Relaxed structures from a DFT study of these cases:
- tetrakis(dimethylamido)molybdenum adsorbed on a full inhibitor layer of bis(dimethylamino)dimethylsilane (bound by SiMe2(NMe2)2 → SiC6H17N2* + ½ H2; 2.0 per nm²) on bare Mo(110)
- the reaction Mo(NMe2)4 → C8H23MoN4* + H* (by C-H scission; Mo(NMe2)4 = tetrakis(dimethylamido)molybdenum) at a full inhibitor layer of bis(dimethylamino)dimethylsilane (bound by SiMe2(NMe2)2 → SiC6H17N2* + ½ H2; 2.0 per nm²) on bare Mo(110)
- the reaction Mo(NMe2)4 → Mo(NMe2)3* + NMe2* (Mo(NMe2)4 = tetrakis(dimethylamido)molybdenum) at a full inhibitor layer of bis(dimethylamino)dimethylsilane (bound by SiMe2(NMe2)2 → SiC6H17N2* + ½ H2; 2.0 per nm²) on bare Mo(110)
- the reaction [C6H17N2Si]* + Mo(NMe2)4 → NMe2* + [C6H17N2Si]Mo(NMe2)3* (Mo(NMe2)4 = tetrakis(dimethylamido)molybdenum) at a full inhibitor layer of bis(dimethylamino)dimethylsilane (bound by SiMe2(NMe2)2 → SiC6H17N2* + ½ H2; 2.0 per nm²) on bare Mo(110)
- tetrakis(dimethylamido)molybdenum adsorbed on a full inhibitor layer of bis(dimethylamino)dimethylsilane (bound by SiMe2(NMe2)2 → SiC6H17N2* + ½ H2; 2.0 per nm²), less one molecule per cell, on bare Mo(110)
- the reaction Mo(NMe2)4 → Mo(NMe2)3* + NMe2* (Mo(NMe2)4 = tetrakis(dimethylamido)molybdenum) at a full inhibitor layer of bis(dimethylamino)dimethylsilane (bound by SiMe2(NMe2)2 → SiC6H17N2* + ½ H2; 2.0 per nm²), less one molecule per cell, on bare Mo(110)

They can include metastable forms and reference structures, such as a clean host or a free molecule. Learned potentials proposed many of the starting structures, and made any amorphous part.

A slab (C18H51Mo88N6Si3), relaxed in r2SCAN+rVV10 with the first 44 atoms held:
166
Lattice="12.9631 0 0 -6.1003 11.8623 0 0 0 27.5" pbc="T T F"
Mo 6.482 0 6
Mo 9.15 0.539 6
Mo 11.819 1.078 6
Mo 1.525 1.618 6
Mo 4.194 2.157 6
Mo 6.863 2.696 6
Mo 9.532 3.235 6
Mo -0.762 3.774 6
Mo 1.906 4.314 6
Mo 4.575 4.853 6
Mo 7.244 5.392 6
Mo -3.05 5.931 6
Mo -0.381 6.47 6
Mo 2.288 7.01 6
Mo 4.957 7.549 6
Mo 7.625 8.088 6
Mo -2.669 8.627 6
Mo 0 9.166 6
Mo 2.669 9.706 6
Mo 5.338 10.245 6
Mo -4.957 10.784 6
Mo -2.288 11.323 6
Mo 0 0 8.223
Mo 2.669 0.539 8.223
Mo 5.338 1.078 8.223
Mo 8.007 1.618 8.223
Mo 10.676 2.157 8.223
Mo 0.381 2.696 8.223
Mo 3.05 3.235 8.223
Mo 5.719 3.774 8.223
Mo 8.388 4.314 8.223
Mo -1.906 4.853 8.223
Mo 0.763 5.392 8.223
Mo 3.431 5.931 8.223
Mo 6.1 6.47 8.223
Mo 8.769 7.01 8.223
Mo -1.525 7.549 8.223
Mo 1.144 8.088 8.223
Mo 3.813 8.627 8.223
Mo 6.482 9.166 8.223
Mo -3.813 9.706 8.223
Mo -1.144 10.245 8.223
Mo 1.525 10.784 8.223
Mo 4.194 11.323 8.223
Mo 6.861 2.706 10.441
Mo -0.797 3.76 10.45
Mo -0.381 6.465 10.45
Mo 2.289 7.009 10.444
Mo 5.355 10.232 10.433
Mo -4.972 10.796 10.441
Mo 6.48 0.009 10.461
Mo 9.16 0.547 10.473
Mo 11.814 1.081 10.479
Mo 1.537 1.62 10.462
Mo 4.193 2.155 10.465
Mo 9.525 3.227 10.472
Mo 1.901 4.31 10.47
Mo 4.575 4.849 10.465
Mo 7.269 5.41 10.465
Mo -3.041 5.94 10.473
Mo 4.948 7.55 10.457
Mo 7.636 8.095 10.474
Mo -2.681 8.619 10.486
Mo -0.002 9.157 10.459
Mo 2.662 9.715 10.455
Mo -2.285 11.301 10.456
Mo 0.787 5.373 12.528
Mo 2.624 0.603 12.595
Mo 5.346 1.101 12.574
Mo 7.982 1.659 12.63
Mo 0.404 2.691 12.62
Mo 5.691 3.802 12.556
Mo 8.413 4.347 12.587
Mo -1.921 4.812 12.588
Mo 3.427 5.931 12.635
Mo 6.103 6.46 12.574
Mo -1.486 7.505 12.639
Mo 1.155 8.079 12.582
Mo 3.81 8.599 12.562
Mo 6.478 9.155 12.579
Mo -3.76 9.722 12.632
Mo -1.165 10.312 12.636
Mo 1.531 10.715 12.624
Mo 4.127 11.31 12.615
Mo 6.818 11.798 12.558
Mo 10.749 2.112 12.749
Mo 3.075 3.231 12.682
Mo 8.73 7.04 12.751
C 2.04 2.255 14.456
H 2.082 1.124 14.591
H 0.931 2.488 14.6
C -2.664 9.995 14.62
C 3.023 10.966 14.599
H -1.576 10.294 14.718
H 1.924 10.709 14.697
H 8.779 3.659 14.918
H -2.142 5.463 14.936
H 3.911 5.878 14.923
H 5.597 11.452 14.938
N 7.899 1.744 15.004
N -1.346 7.413 15.042
H 7.693 9.454 15.01
H 5.809 1.787 15.069
H 2.22 5.287 15.081
H 0.76 7.517 15.096
H 3.492 10.127 15.132
H -0.124 0.918 15.227
N 10.812 1.523 15.169
H 7.025 3.638 15.186
H -0.397 5.544 15.238
N 8.656 7.55 15.178
H 6.602 8.058 15.166
H -3.16 10.81 15.161
H 6.496 0.165 15.303
C 7.966 3.143 15.445
H -0.042 9.07 15.385
C 11.858 0.52 15.497
Si 9.257 0.697 15.501
C 6.63 1.221 15.54
C -1.359 6.01 15.477
Si -2.763 8.401 15.524
C 7.552 8.489 15.513
C 3.162 5.427 15.622
C -0.101 8.001 15.588
H 10.484 3.546 15.701
H 7.415 5.936 15.651
H 9.131 5.578 15.803
H -0.817 2.995 15.873
H 4.238 0.785 15.974
C 11.101 2.709 16.005
C 8.378 6.339 15.973
Si 2.707 2.738 16.163
N 3.652 4.185 16.16
H 3 6.192 16.4
H 8.122 3.234 16.534
H 5.561 4.976 16.47
H 11.868 0.293 16.571
H 6.567 1.372 16.626
H -1.535 5.91 16.561
H 7.486 8.651 16.599
H -0.019 7.82 16.669
C 3.686 1.265 16.781
C 4.802 4.398 17.013
H 8.329 6.569 17.047
H 10.931 2.5 17.07
H 2.988 0.519 17.166
N 1.394 2.958 17.305
H 5.254 3.454 17.314
C 9.122 0.488 17.371
H 1.522 5.052 17.442
C -2.667 8.61 17.393
H 0.932 0.91 17.473
H 4.373 1.501 17.596
H 2.166 11.712 17.601
H -1.808 9.233 17.651
H -3.554 9.123 17.775
H 3.905 11.853 17.78
H 8.991 1.426 17.917
H 4.547 4.966 17.922
H -2.571 7.669 17.942
C 0.853 1.835 18.044
C 1.135 4.201 17.999
H 0.054 4.351 18.129
H -0.21 1.99 18.264
H 1.366 1.683 19.007
H 1.586 4.221 19.005

A slab (C26H75Mo89N10Si3, net moment 1 μB), relaxed in r2SCAN+rVV10 with the first 44 atoms held:
203
Lattice="12.9631 0 0 -6.1003 11.8623 0 0 0 30" pbc="T T F"
Mo 6.482 0 6
Mo 9.15 0.539 6
Mo 11.819 1.078 6
Mo 1.525 1.618 6
Mo 4.194 2.157 6
Mo 6.863 2.696 6
Mo 9.532 3.235 6
Mo -0.762 3.774 6
Mo 1.906 4.314 6
Mo 4.575 4.853 6
Mo 7.244 5.392 6
Mo -3.05 5.931 6
Mo -0.381 6.47 6
Mo 2.288 7.01 6
Mo 4.957 7.549 6
Mo 7.625 8.088 6
Mo -2.669 8.627 6
Mo 0 9.166 6
Mo 2.669 9.706 6
Mo 5.338 10.245 6
Mo -4.957 10.784 6
Mo -2.288 11.323 6
Mo 0 0 8.223
Mo 2.669 0.539 8.223
Mo 5.338 1.078 8.223
Mo 8.007 1.618 8.223
Mo 10.676 2.157 8.223
Mo 0.381 2.696 8.223
Mo 3.05 3.235 8.223
Mo 5.719 3.774 8.223
Mo 8.388 4.314 8.223
Mo -1.906 4.853 8.223
Mo 0.763 5.392 8.223
Mo 3.431 5.931 8.223
Mo 6.1 6.47 8.223
Mo 8.769 7.01 8.223
Mo -1.525 7.549 8.223
Mo 1.144 8.088 8.223
Mo 3.813 8.627 8.223
Mo 6.482 9.166 8.223
Mo -3.813 9.706 8.223
Mo -1.144 10.245 8.223
Mo 1.525 10.784 8.223
Mo 4.194 11.323 8.223
Mo 6.86 2.706 10.445
Mo -0.382 6.463 10.446
Mo 2.271 7.004 10.436
Mo 5.358 10.235 10.425
Mo -4.967 10.8 10.437
Mo -2.284 11.304 10.447
Mo 6.484 0.006 10.46
Mo 9.159 0.549 10.473
Mo 11.816 1.084 10.476
Mo 1.541 1.622 10.464
Mo 4.192 2.153 10.457
Mo 9.527 3.232 10.472
Mo -0.792 3.767 10.458
Mo 1.905 4.319 10.478
Mo 4.576 4.857 10.479
Mo 7.274 5.409 10.463
Mo -3.043 5.94 10.475
Mo 4.943 7.534 10.467
Mo 7.628 8.081 10.482
Mo -2.682 8.622 10.482
Mo -0.005 9.157 10.456
Mo 2.67 9.712 10.456
Mo 5.689 3.765 12.53
Mo 3.795 8.623 12.528
Mo 2.637 0.599 12.588
Mo 5.347 1.082 12.573
Mo 7.993 1.656 12.62
Mo 0.416 2.695 12.617
Mo 8.411 4.352 12.587
Mo -1.926 4.831 12.593
Mo 0.821 5.375 12.558
Mo -1.492 7.517 12.625
Mo 1.148 8.067 12.571
Mo 6.479 9.173 12.555
Mo -3.746 9.731 12.622
Mo -1.15 10.307 12.63
Mo 1.529 10.717 12.633
Mo 4.123 11.314 12.616
Mo 6.818 11.809 12.553
Mo 10.751 2.112 12.731
Mo 3.059 3.212 12.731
Mo 3.438 5.893 12.679
Mo 6.058 6.485 12.694
Mo 8.687 7.043 12.73
C 2.052 2.18 14.536
N 4.737 6.166 14.461
H 2.077 1.034 14.563
H 0.924 2.382 14.586
C -2.592 10.028 14.599
C 3.021 10.988 14.619
H 5.078 4.072 14.725
H -1.474 10.197 14.686
H 1.921 10.743 14.718
H -2.543 5.574 14.846
H 4.336 8.219 14.841
H 8.905 3.68 14.892
H 6.599 8.388 14.924
H 5.51 11.372 14.886
H 5.883 1.799 15.042
N 7.975 1.788 14.978
H -0.787 5.405 15.025
N -1.483 7.383 15.012
H 7.817 9.685 14.956
H -0.104 0.765 15.066
N 10.867 1.502 15.116
H 0.62 7.31 15.117
H -2.983 10.906 15.121
H 7.151 3.707 15.15
N 8.578 7.693 15.166
H 3.484 10.155 15.16
H 6.59 0.203 15.316
C 4.858 4.984 15.312
C 11.87 0.443 15.4
C 8.072 3.188 15.416
H 1.036 4.654 15.417
C -1.658 5.972 15.366
C 4.364 7.253 15.367
C 7.536 8.722 15.396
Si 9.304 0.727 15.497
C 6.714 1.266 15.528
Si -2.81 8.459 15.519
H -0.06 8.906 15.455
H 7.199 6.202 15.646
C -0.21 7.837 15.612
H -0.717 2.977 15.7
H 10.57 3.495 15.772
H 3.921 4.767 15.838
H 3.379 7.067 15.81
H 8.868 5.717 15.905
C 11.235 2.66 15.958
C 8.174 6.543 15.998
H 5.648 5.104 16.071
H 5.082 7.364 16.197
H 4.331 0.837 16.348
Si 2.365 2.347 16.4
C 1.296 4.916 16.449
H 1.765 5.909 16.42
H 11.944 0.256 16.478
H 8.223 3.279 16.504
H -1.771 5.819 16.453
H 7.34 8.861 16.472
H -4.083 11.441 16.521
H 6.658 1.44 16.608
H -0.182 7.612 16.687
H 4.8 2.481 16.803
C 4.035 1.716 16.925
H 11.211 2.403 17.023
N 2.2 3.948 16.993
H 0.371 5.011 17.043
H 8.095 6.827 17.057
H 2.14 8.24 17.053
N 1.222 1.36 17.292
C 9.208 0.618 17.378
C -2.711 8.632 17.392
C -4.612 11.809 17.402
H 3.308 9.487 17.536
H -5.54 11.23 17.482
H 8.326 0.053 17.683
H -1.878 9.279 17.677
H 10.075 0.098 17.795
C 2.416 8.945 17.849
H -3.623 9.09 17.787
H 9.154 1.597 17.862
H -2.579 7.673 17.905
H 1.588 9.663 17.95
H 4.008 1.424 17.979
H 3.214 5.314 18.225
H 0.297 2.916 18.346
C 2.719 4.336 18.284
H -3.997 11.559 18.285
H 5.945 6.528 18.415
C 0.537 1.859 18.461
H -0.405 1.315 18.618
H 3.45 3.611 18.644
H 5.547 4.82 18.669
H 5.68 10.255 18.698
H 1.221 6.742 18.805
H 1.929 4.418 19.047
N 2.665 8.269 19.093
C 5.847 5.75 19.174
H 7.253 9.617 19.227
H 1.13 1.743 19.386
H 6.837 5.574 19.623
C 1.545 7.465 19.564
C 6.302 10.053 19.571
H 0.691 8.09 19.851
H 6.537 11.005 20.066
N 4.883 6.151 20.178
Mo 4.139 7.955 20.274
H 1.837 6.901 20.466
N 5.614 9.152 20.453
H 4.358 4.192 20.769
C 4.699 5.144 21.202
H 7.353 8.357 21.366
C 6.381 8.79 21.639
H 5.636 4.938 21.741
H 3.957 5.476 21.931
H 5.829 8.051 22.236
H 6.548 9.658 22.285

A slab (C26H75Mo89N10Si3), relaxed in r2SCAN+rVV10 with the first 44 atoms held:
203
Lattice="12.9631 0 0 -6.1003 11.8623 0 0 0 30" pbc="T T F"
Mo 6.482 0 6
Mo 9.15 0.539 6
Mo 11.819 1.078 6
Mo 1.525 1.618 6
Mo 4.194 2.157 6
Mo 6.863 2.696 6
Mo 9.532 3.235 6
Mo -0.762 3.774 6
Mo 1.906 4.314 6
Mo 4.575 4.853 6
Mo 7.244 5.392 6
Mo -3.05 5.931 6
Mo -0.381 6.47 6
Mo 2.288 7.01 6
Mo 4.957 7.549 6
Mo 7.625 8.088 6
Mo -2.669 8.627 6
Mo 0 9.166 6
Mo 2.669 9.706 6
Mo 5.338 10.245 6
Mo -4.957 10.784 6
Mo -2.288 11.323 6
Mo 0 0 8.223
Mo 2.669 0.539 8.223
Mo 5.338 1.078 8.223
Mo 8.007 1.618 8.223
Mo 10.676 2.157 8.223
Mo 0.381 2.696 8.223
Mo 3.05 3.235 8.223
Mo 5.719 3.774 8.223
Mo 8.388 4.314 8.223
Mo -1.906 4.853 8.223
Mo 0.763 5.392 8.223
Mo 3.431 5.931 8.223
Mo 6.1 6.47 8.223
Mo 8.769 7.01 8.223
Mo -1.525 7.549 8.223
Mo 1.144 8.088 8.223
Mo 3.813 8.627 8.223
Mo 6.482 9.166 8.223
Mo -3.813 9.706 8.223
Mo -1.144 10.245 8.223
Mo 1.525 10.784 8.223
Mo 4.194 11.323 8.223
Mo 1.532 1.61 10.449
Mo 6.865 2.696 10.44
Mo -0.38 6.464 10.447
Mo 2.265 7.022 10.427
Mo 5.36 10.23 10.431
Mo -4.973 10.789 10.436
Mo 6.483 0.009 10.463
Mo 9.158 0.547 10.48
Mo 11.808 1.069 10.465
Mo 4.203 2.161 10.454
Mo 9.521 3.232 10.473
Mo -0.788 3.761 10.452
Mo 1.911 4.334 10.466
Mo 4.571 4.863 10.46
Mo 7.259 5.402 10.481
Mo -3.04 5.941 10.475
Mo 4.934 7.537 10.475
Mo 7.629 8.085 10.477
Mo -2.678 8.619 10.481
Mo -0.004 9.166 10.459
Mo 2.671 9.719 10.462
Mo -2.287 11.306 10.453
Mo 2.654 0.552 12.589
Mo 5.327 1.111 12.586
Mo 7.966 1.67 12.639
Mo 0.372 2.685 12.582
Mo 3.021 3.195 12.601
Mo 5.635 3.804 12.579
Mo 8.421 4.35 12.59
Mo -1.911 4.825 12.581
Mo 0.817 5.363 12.55
Mo 6.119 6.5 12.635
Mo -1.479 7.507 12.642
Mo 1.177 8.067 12.573
Mo 3.814 8.599 12.567
Mo 6.476 9.163 12.58
Mo -3.759 9.705 12.619
Mo -1.157 10.314 12.627
Mo 1.536 10.73 12.64
Mo 4.128 11.32 12.623
Mo 6.834 11.822 12.562
Mo 10.744 2.119 12.731
Mo 3.465 5.92 12.699
Mo 8.723 7.041 12.766
H 1.942 2.062 13.725
C 4.915 5.396 14.435
H 5.268 4.306 14.534
H 5.88 5.985 14.61
C -2.663 10.064 14.597
C 3.037 11.075 14.614
H -1.574 10.362 14.694
H 1.929 10.872 14.719
H 8.86 3.724 14.884
H 5.703 11.526 14.928
N 7.963 1.822 15.047
H -2.167 5.542 14.969
N -1.346 7.482 15.031
H 7.719 9.516 14.963
H -0.013 1.023 15.065
N 10.914 1.604 15.122
H 3.481 10.233 15.144
H -3.161 10.886 15.129
H 5.861 1.818 15.2
H 7.117 3.728 15.236
H -0.418 5.617 15.245
H 0.762 7.51 15.157
N 8.671 7.613 15.194
H 6.622 8.131 15.181
H 0.008 9.112 15.28
H 6.599 0.232 15.442
C 11.99 0.625 15.427
H 2.756 3.519 15.386
H 1.154 4.212 15.392
H 3.615 8.111 15.374
Si 9.352 0.799 15.508
H -0.742 3.187 15.53
C 8.06 3.227 15.455
C -1.373 6.087 15.493
Si -2.754 8.479 15.519
C 7.575 8.57 15.499
C -0.096 8.067 15.571
C 6.716 1.295 15.651
H 10.527 3.586 15.788
H 7.417 6.058 15.834
C 11.268 2.805 15.905
H 9.13 5.652 15.869
C 2.052 4.08 16.011
C 8.413 6.442 16.056
Si 4.319 5.586 16.228
H 4.835 9.125 16.183
C 4.094 8.326 16.339
N 2.618 5.339 16.44
H 12.078 0.454 16.51
H 8.269 3.335 16.533
H 4.481 0.053 16.59
H 2.937 1.113 16.551
H -1.531 6.009 16.582
H 7.515 8.776 16.578
H 6.692 1.463 16.738
H -0.061 7.973 16.664
H 4.999 3.313 16.935
H 1.786 3.437 16.865
N 4.719 7.139 16.866
H 11.377 2.567 16.973
H 3.32 8.727 17.016
C 3.778 0.696 17.098
H 8.442 6.717 17.12
C 5.21 4.325 17.3
H 6.294 4.446 17.325
C 9.357 0.636 17.381
H 0.873 5.952 17.431
C -2.679 8.669 17.394
H -0.129 10.419 17.46
C 1.952 5.877 17.607
H -1.976 9.452 17.677
H 1.59 10.084 17.688
H 3.983 11.738 17.686
H 8.382 0.326 17.76
H 2.322 6.877 17.839
H -3.652 8.973 17.787
H 9.624 1.565 17.894
H -2.387 7.753 17.917
C 5.288 7.362 18.175
H 5.982 8.213 18.15
C 0.623 10.167 18.209
H 4.845 4.377 18.332
N 3.962 0.969 18.383
H 3.038 2.864 18.537
H 2.087 5.246 18.505
H 5.844 6.491 18.52
H 0.39 9.173 18.622
H 1.957 1.476 18.816
H 4.518 7.599 18.93
C 2.965 1.87 18.98
N 0.67 11.188 19.233
H 7.715 2.03 19.37
H -3.493 10.877 19.534
H 6.981 3.624 19.638
H 2.695 10.879 19.739
Mo 5.278 0.455 19.773
H 3.127 1.952 20.058
C 7.237 2.667 20.117
C 1.707 10.901 20.217
H -3.08 9.519 20.591
C -3.216 10.61 20.554
N 6.064 2.006 20.666
H 1.55 9.926 20.702
H 7.972 2.876 20.908
N -2.018 11.321 20.957
H 1.721 11.674 20.988
H 4.988 3.772 21.154
H -4.058 10.853 21.22
C 5.369 2.847 21.617
H 4.526 2.307 22.054
C -1.615 10.967 22.305
H 6.038 3.146 22.436
H -1.429 9.887 22.41
H -0.703 11.5 22.581
H -2.395 11.234 23.034

A slab (C26H75Mo89N10Si3), relaxed in r2SCAN+rVV10 with the first 44 atoms held:
203
Lattice="12.9631 0 0 -6.1003 11.8623 0 0 0 30" pbc="T T F"
Mo 6.482 0 6
Mo 9.15 0.539 6
Mo 11.819 1.078 6
Mo 1.525 1.618 6
Mo 4.194 2.157 6
Mo 6.863 2.696 6
Mo 9.532 3.235 6
Mo -0.762 3.774 6
Mo 1.906 4.314 6
Mo 4.575 4.853 6
Mo 7.244 5.392 6
Mo -3.05 5.931 6
Mo -0.381 6.47 6
Mo 2.288 7.01 6
Mo 4.957 7.549 6
Mo 7.625 8.088 6
Mo -2.669 8.627 6
Mo 0 9.166 6
Mo 2.669 9.706 6
Mo 5.338 10.245 6
Mo -4.957 10.784 6
Mo -2.288 11.323 6
Mo 0 0 8.223
Mo 2.669 0.539 8.223
Mo 5.338 1.078 8.223
Mo 8.007 1.618 8.223
Mo 10.676 2.157 8.223
Mo 0.381 2.696 8.223
Mo 3.05 3.235 8.223
Mo 5.719 3.774 8.223
Mo 8.388 4.314 8.223
Mo -1.906 4.853 8.223
Mo 0.763 5.392 8.223
Mo 3.431 5.931 8.223
Mo 6.1 6.47 8.223
Mo 8.769 7.01 8.223
Mo -1.525 7.549 8.223
Mo 1.144 8.088 8.223
Mo 3.813 8.627 8.223
Mo 6.482 9.166 8.223
Mo -3.813 9.706 8.223
Mo -1.144 10.245 8.223
Mo 1.525 10.784 8.223
Mo 4.194 11.323 8.223
Mo 6.864 2.695 10.44
Mo -0.378 6.462 10.446
Mo 2.266 7.02 10.431
Mo 5.358 10.236 10.435
Mo -4.972 10.79 10.435
Mo 6.484 0.008 10.458
Mo 9.157 0.55 10.477
Mo 11.809 1.07 10.464
Mo 1.528 1.606 10.45
Mo 4.2 2.158 10.457
Mo 9.52 3.234 10.477
Mo -0.781 3.758 10.458
Mo 1.911 4.333 10.461
Mo 4.57 4.866 10.46
Mo 7.26 5.407 10.481
Mo -3.039 5.94 10.474
Mo 4.937 7.539 10.476
Mo 7.631 8.09 10.475
Mo -2.679 8.617 10.479
Mo -0.004 9.163 10.453
Mo 2.672 9.718 10.459
Mo -2.29 11.308 10.458
Mo 2.647 0.546 12.59
Mo 5.321 1.122 12.603
Mo 7.949 1.668 12.64
Mo 0.372 2.687 12.561
Mo 3.011 3.186 12.617
Mo 5.65 3.829 12.566
Mo 8.424 4.356 12.593
Mo -1.914 4.829 12.587
Mo 0.821 5.343 12.551
Mo 6.133 6.518 12.637
Mo -1.471 7.493 12.641
Mo 1.18 8.054 12.565
Mo 3.816 8.603 12.567
Mo 6.482 9.181 12.572
Mo -3.751 9.706 12.627
Mo -1.146 10.297 12.615
Mo 1.526 10.733 12.621
Mo 4.127 11.333 12.616
Mo 6.855 11.848 12.577
Mo 10.727 2.122 12.732
Mo 3.48 5.917 12.7
Mo 8.734 7.045 12.776
H 3.706 1.63 13.761
C 4.943 5.407 14.426
H 5.305 4.318 14.523
H 5.905 6 14.608
C -2.63 10.046 14.598
C 3.01 11.056 14.577
H -1.547 10.364 14.689
H 1.898 10.866 14.681
H 8.833 3.68 14.88
H 5.667 11.511 14.947
N 7.922 1.788 15.049
H -2.049 5.504 14.96
N -1.278 7.47 15.018
H -0.055 1.013 15.081
H 0.831 7.55 15.097
H 7.763 9.483 15.07
H 3.438 10.209 15.107
H -3.137 10.867 15.126
N 10.867 1.584 15.153
H 5.823 1.791 15.222
H 7.09 3.7 15.232
H -0.304 5.626 15.249
N 8.729 7.575 15.185
H 6.675 8.088 15.232
H 2.903 3.413 15.329
H 3.502 8.073 15.301
H 0.039 9.131 15.288
C 11.951 0.609 15.448
H 6.553 0.202 15.474
Si 9.31 0.76 15.506
C 8.03 3.194 15.454
H 1.239 3.916 15.52
C -1.273 6.075 15.485
C -0.031 8.074 15.546
Si -2.699 8.452 15.509
C 7.632 8.509 15.556
C 6.679 1.267 15.668
H -0.786 3.138 15.659
H 10.479 3.566 15.82
H 9.222 5.6 15.789
H 7.506 5.983 15.784
C 11.197 2.769 15.971
C 2.208 3.885 16.034
C 8.498 6.374 16.012
H 4.688 9.138 16.1
Si 4.341 5.594 16.214
C 3.964 8.326 16.265
N 2.663 5.207 16.413
H 12.046 0.435 16.53
H 8.238 3.304 16.531
H -1.442 6 16.572
H 0.037 7.95 16.636
H 7.599 8.647 16.646
H 6.67 1.448 16.752
N 4.623 7.177 16.828
H 2.115 3.214 16.904
H 3.17 8.724 16.924
H 3.679 1.548 16.994
H 11.237 2.514 17.04
H 5.22 3.408 17.002
H 8.533 6.615 17.084
H -2.106 11.578 17.211
C 5.34 4.447 17.321
H 6.41 4.664 17.333
C 9.248 0.511 17.37
H 0.876 5.706 17.393
C -2.584 8.648 17.371
C 3.759 0.681 17.64
C 1.957 5.71 17.574
H -1.695 9.226 17.632
H 2.291 11.748 17.626
H 4.04 11.847 17.72
H 2.256 6.735 17.793
H -3.432 9.212 17.766
H 7.478 10.428 17.818
H 9.164 1.439 17.943
H -2.529 7.704 17.921
C 5.194 7.474 18.123
H 5.808 8.382 18.063
H 1.215 0.184 18.192
H 0.272 10.183 18.168
H 4.979 4.516 18.351
H 2.133 5.099 18.477
H 5.832 6.665 18.476
C -5.316 11.148 18.633
H -0.099 11.851 18.658
H 3.618 2.881 18.828
N 3.525 0.77 18.937
H 4.421 7.662 18.887
C 0.114 10.851 19.034
H 6.655 11.395 19.043
H 2.041 2.215 19.305
C 3.123 2.1 19.41
H 7.913 8.587 19.415
H -0.509 8.333 19.616
H 1.066 10.879 19.583
N -4.458 10.613 19.671
N -0.951 10.39 19.902
C 7.976 9.366 20.192
Mo -2.692 11.199 20.312
C -0.652 9.068 20.423
H 3.386 2.212 20.462
H 6.963 9.503 20.6
H -4.35 8.989 20.998
H 0.27 9.081 21.023
H -1.466 8.715 21.063
H 1.224 0.052 22.196
N -2.802 11.616 22.229
H -0.741 11.474 22.577
C 2.085 0.277 22.826
C 4.464 0.02 23.047
H 2.135 1.37 22.963
H 4.619 1.1 23.199
H -4.184 11.693 23.815
H -1.747 11.424 24.039
